Relaxed surfaces of AuRuTe4 (P2/m)

Miller indices refer to the conventional cell with roughly a = 7.0 Å, b = 4.0 Å, c = 5.3 Å, beta = 90.3°. A slab's termination, or an adsorbate's site, needn't be the most stable one. Unless it was free, the lattice is the bulk crystal's, which may come from another functional.

A (11-1) slab (5 Au, 5 Ru and 20 Te atoms), relaxed in r2SCAN:
30
Lattice="6.7523 0 0 -2.2861 8.1648 0 0 0 26.8493" pbc="T T F"
Te 0.498 3.399 7.245
Te -0.809 6.82 7.508
Au 6.284 0.415 7.561
Te 4.112 1.91 7.686
Te 2.589 5.434 7.714
Ru 4.997 4.438 8.013
Te 4.053 7.856 10.197
Au 4.154 1.294 10.346
Ru 3.135 5.411 10.3
Te 5.52 4.334 10.437
Te 2.056 2.963 10.731
Te 0.704 6.47 10.81
Te 3.993 1.013 13.045
Te 3.166 5.678 13.093
Au 1.893 2.658 13.425
Ru 0.75 6.74 13.425
Te -0.207 4.303 13.804
Te -1.666 7.802 13.756
Te 0.796 7.011 16.039
Te 1.73 2.353 16.118
Te 5.019 0.982 16.413
Au -0.368 4.022 16.503
Ru -1.634 8.07 16.549
Te 4.2 5.625 16.652
Ru 5.542 0.878 18.836
Te -1.088 8.047 19.136
Te -0.325 3.406 19.163
Au 4.255 4.901 19.288
Te 2.31 6.661 19.341
Te 3.289 1.917 19.605

A (101) slab (4 Au, 4 Ru and 16 Te atoms), relaxed in r2SCAN with the first 12 atoms held:
24
Lattice="4.0503 0 0 0 9.096 0 0 0 30.8382" pbc="T T F"
Te 2.025 4.426 11.633
Au 0 6.205 11.787
Te 2.025 7.984 11.941
Te 0 1.657 13.215
Ru 2.025 3.208 13.999
Te 0 4.76 14.782
Te 2.025 7.528 16.056
Au 0 0.211 16.21
Te 2.025 1.991 16.364
Te 0 4.759 17.638
Ru 2.025 6.311 18.422
Te 0 7.862 19.205
Te 2.025 1.536 7.256
Au 0 3.295 7.564
Te 2.025 5.027 7.64
Te 0 7.78 8.617
Ru 2.025 0.045 9.553
Te 0 1.637 10.35
Te 2.025 1.636 20.349
Au 0 3.393 20.619
Te 2.025 5.163 20.811
Te 0 7.956 22.092
Ru 2.025 0.583 22.622
Te 0 1.661 23.787
